Relaxed structures from a DFT study of these cases:
- Ni (Fm-3m)
- pseudomorphic Ni on bare cubic TaN(100)

They can include metastable forms and reference structures, such as a clean host or a free molecule. Learned potentials proposed many of the starting structures, and made any amorphous part.

Whole layers (N3NiTa3), relaxed in r2SCAN+rVV10 with the first 2 atoms held:
7
Lattice="3.1022 0 0 0 3.1022 0 0 0 26.5" pbc="T T F"
Ta 0 0 2
N 1.551 1.551 2
Ta 1.551 1.551 4.111
N 0 0 4.313
N 1.551 1.551 6.312
Ta 0 0 6.695
Ni 1.551 1.551 8.235

Whole layers (N3NiTa3, net moment 0.1 μB), relaxed in r2SCAN+rVV10 with the first 2 atoms held:
7
Lattice="3.1022 0 0 0 3.1022 0 0 0 26.5" pbc="T T F"
Ta 0 0 2
N 1.551 1.551 2
Ta 1.551 1.551 4.129
N 0 0 4.227
N 1.551 1.551 6.315
Ta 0 0 6.775
Ni 0 0 8.947

Whole layers (N3NiTa3, net moment 0.3 μB), relaxed in r2SCAN+rVV10 with the first 2 atoms held:
7
Lattice="3.1022 0 0 0 3.1022 0 0 0 26.5" pbc="T T F"
Ta 0 0 2
N 1.551 1.551 2
Ta 1.551 1.551 4.141
N 0 0 4.226
N 1.551 1.551 6.28
Ta 0 0 6.865
Ni 0 1.551 8.73

Whole layers (N3NiTa3), relaxed in PBEsol with the first 2 atoms held:
7
Lattice="3.1022 0 0 0 3.1022 0 0 0 26.5" pbc="T T F"
Ta 0 0 2
N 1.551 1.551 2
Ta 1.551 1.551 4.109
N 0 0 4.266
N 1.551 1.551 6.297
Ta 0 0 6.606
Ni 1.551 1.551 8.175

Whole layers (N3NiTa3), relaxed in rev-vdW-DF2 with the first 2 atoms held:
7
Lattice="3.1022 0 0 0 3.1022 0 0 0 26.5" pbc="T T F"
Ta 0 0 2
N 1.551 1.551 2
Ta 1.551 1.551 4.131
N 0 0 4.316
N 1.551 1.551 6.34
Ta 0 0 6.714
Ni 1.551 1.551 8.288

Whole layers (N3NiTa3), relaxed in RPBE with the first 2 atoms held:
7
Lattice="3.1022 0 0 0 3.1022 0 0 0 26.5" pbc="T T F"
Ta 0 0 2
N 1.551 1.551 2
Ta 1.551 1.551 4.148
N 0 0 4.335
N 1.551 1.551 6.4
Ta 0 0 6.839
Ni 1.551 1.551 8.435

Whole layers (N3Ni2Ta3), relaxed in r2SCAN+rVV10 with the first 2 atoms held:
8
Lattice="3.1022 0 0 0 3.1022 0 0 0 26.5" pbc="T T F"
Ta 0 0 2
N 1.551 1.551 2
Ta 1.551 1.551 4.136
N 0 0 4.232
N 1.551 1.551 6.28
Ta 0 0 6.891
Ni 1.551 0 8.922
Ni 0 1.551 8.923

Whole layers (N3Ni2Ta3, net moment 1.2 μB), relaxed in r2SCAN+rVV10 with the first 2 atoms held:
8
Lattice="3.1022 0 0 0 3.1022 0 0 0 26.5" pbc="T T F"
Ta 0 0 2
N 1.551 1.551 2
Ta 1.964 1.964 4.155
N 0.423 0.423 4.559
N 1.958 1.958 6.397
Ta 0.394 0.394 6.761
Ni 2.005 2.005 8.381
Ni 0.437 0.437 9.376

Whole layers (N3Ni2Ta3, net moment 0.3 μB), relaxed in PBEsol with the first 2 atoms held:
8
Lattice="3.1022 0 0 0 3.1022 0 0 0 26.5" pbc="T T F"
Ta 0 0 2
N 1.551 1.551 2
Ta 1.549 1.549 4.117
N 3.099 3.099 4.23
N 1.548 1.548 6.269
Ta 3.099 3.099 6.694
Ni 1.546 1.546 8.206
Ni 3.098 3.098 9.179

Whole layers (N3Ni2Ta3, net moment 0.7 μB), relaxed in rev-vdW-DF2 with the first 2 atoms held:
8
Lattice="3.1022 0 0 0 3.1022 0 0 0 26.5" pbc="T T F"
Ta 0 0 2
N 1.551 1.551 2
Ta 1.941 1.941 4.209
N 0.402 0.402 4.663
N 1.943 1.943 6.478
Ta 0.382 0.382 6.857
Ni 1.944 1.944 8.459
Ni 0.393 0.393 9.5

Whole layers (N3Ni2Ta3, net moment 0.9 μB), relaxed in RPBE with the first 2 atoms held:
8
Lattice="3.1022 0 0 0 3.1022 0 0 0 26.5" pbc="T T F"
Ta 0 0 2
N 1.551 1.551 2
Ta 1.901 1.901 4.282
N 0.353 0.353 4.846
N 1.9 1.9 6.654
Ta 0.343 0.343 7.022
Ni 1.897 1.897 8.671
Ni 0.346 0.346 9.776

Whole layers (N3Ni2Ta3, net moment 1.1 μB), relaxed in r2SCAN+rVV10 with the first 2 atoms held:
8
Lattice="3.1022 0 0 0 3.1022 0 0 0 26.5" pbc="T T F"
Ta 0 0 2
N 1.551 1.551 2
Ta 1.541 1.541 4.114
N 3.092 3.092 4.287
N 1.541 1.541 6.29
Ta 3.093 3.093 6.727
Ni 1.532 1.532 8.299
Ni 3.087 3.087 9.239

Whole layers (N3Ni3Ta3, net moment 2.4 μB), relaxed in r2SCAN+rVV10 with the first 2 atoms held:
9
Lattice="3.1022 0 0 0 3.1022 0 0 0 26.5" pbc="T T F"
Ta 0 0 2
N 1.551 1.551 2
Ta 1.954 1.953 4.161
N 0.414 0.412 4.595
N 1.955 1.953 6.429
Ta 0.396 0.394 6.774
Ni 1.956 1.954 8.374
Ni 0.403 0.401 9.584
Ni 1.953 1.951 10.661

Whole layers (N3Ni3Ta3, net moment 1.8 μB), relaxed in r2SCAN+rVV10 with the first 2 atoms held:
9
Lattice="3.1022 0 0 0 3.1022 0 0 0 26.5" pbc="T T F"
Ta 0 0 2
N 1.551 1.551 2
Ta 1.551 1.551 4.106
N 0 0 4.294
N 1.551 1.551 6.306
Ta 0 0 6.687
Ni 1.551 1.551 8.249
Ni 0 0 9.392
Ni 1.551 1.551 10.515

Whole layers (N3Ni3Ta3, net moment 1 μB), relaxed in r2SCAN+rVV10 with the first 2 atoms held:
9
Lattice="3.1022 0 0 0 3.1022 0 0 0 26.5" pbc="T T F"
Ta 0 0 2
N 1.551 1.551 2
Ta 1.551 1.551 4.147
N 3.101 0 4.218
N 1.55 1.551 6.266
Ta 3.101 3.102 6.911
Ni 3.101 1.55 8.965
Ni 1.55 3.102 8.965
Ni 1.55 1.551 10.792

Whole layers (N3Ni3Ta3, net moment 1.4 μB), relaxed in r2SCAN+rVV10 with the first 2 atoms held:
9
Lattice="3.1022 0 0 0 3.1022 0 0 0 26.5" pbc="T T F"
Ta 0 0 2
N 1.551 1.551 2
Ta 1.552 1.551 4.146
N 0.001 0 4.223
N 1.552 1.551 6.268
Ta 0.001 0 6.897
Ni 1.552 0 8.92
Ni 0.001 1.551 9.045
Ni 0.001 0 10.84

Whole layers (N3Ni3Ta3, net moment 1.5 μB), relaxed in PBEsol with the first 2 atoms held:
9
Lattice="3.1022 0 0 0 3.1022 0 0 0 26.5" pbc="T T F"
Ta 0 0 2
N 1.551 1.551 2
Ta 1.901 1.897 4.103
N 0.355 0.351 4.43
N 1.887 1.883 6.322
Ta 0.329 0.326 6.643
Ni 1.893 1.891 8.223
Ni 0.34 0.337 9.432
Ni 1.891 1.888 10.478

Whole layers (N3Ni3Ta3, net moment 1.4 μB), relaxed in rev-vdW-DF2 with the first 2 atoms held:
9
Lattice="3.1022 0 0 0 3.1022 0 0 0 26.5" pbc="T T F"
Ta 0 0 2
N 1.551 1.551 2
Ta 1.92 1.921 4.219
N 0.373 0.374 4.72
N 1.914 1.916 6.53
Ta 0.359 0.36 6.871
Ni 1.917 1.919 8.473
Ni 0.364 0.366 9.719
Ni 1.915 1.917 10.766

Whole layers (N3Ni3Ta3, net moment 1.5 μB), relaxed in RPBE with the first 2 atoms held:
9
Lattice="3.1022 0 0 0 3.1022 0 0 0 26.5" pbc="T T F"
Ta 0 0 2
N 1.551 1.551 2
Ta 1.89 1.892 4.268
N 0.338 0.341 4.833
N 1.885 1.887 6.665
Ta 0.33 0.332 7.001
Ni 1.885 1.886 8.642
Ni 0.333 0.333 9.925
Ni 1.884 1.884 11.002

Whole layers (N3Ni3Ta3, net moment 2.3 μB), relaxed in r2SCAN+rVV10 with the first 2 atoms held:
9
Lattice="3.1022 0 0 0 3.1022 0 0 0 26.5" pbc="T T F"
Ta 0 0 2
N 1.551 1.551 2
Ta 1.955 1.955 4.162
N 0.414 0.414 4.597
N 1.955 1.955 6.431
Ta 0.396 0.396 6.775
Ni 1.956 1.956 8.376
Ni 0.403 0.403 9.585
Ni 1.953 1.953 10.662
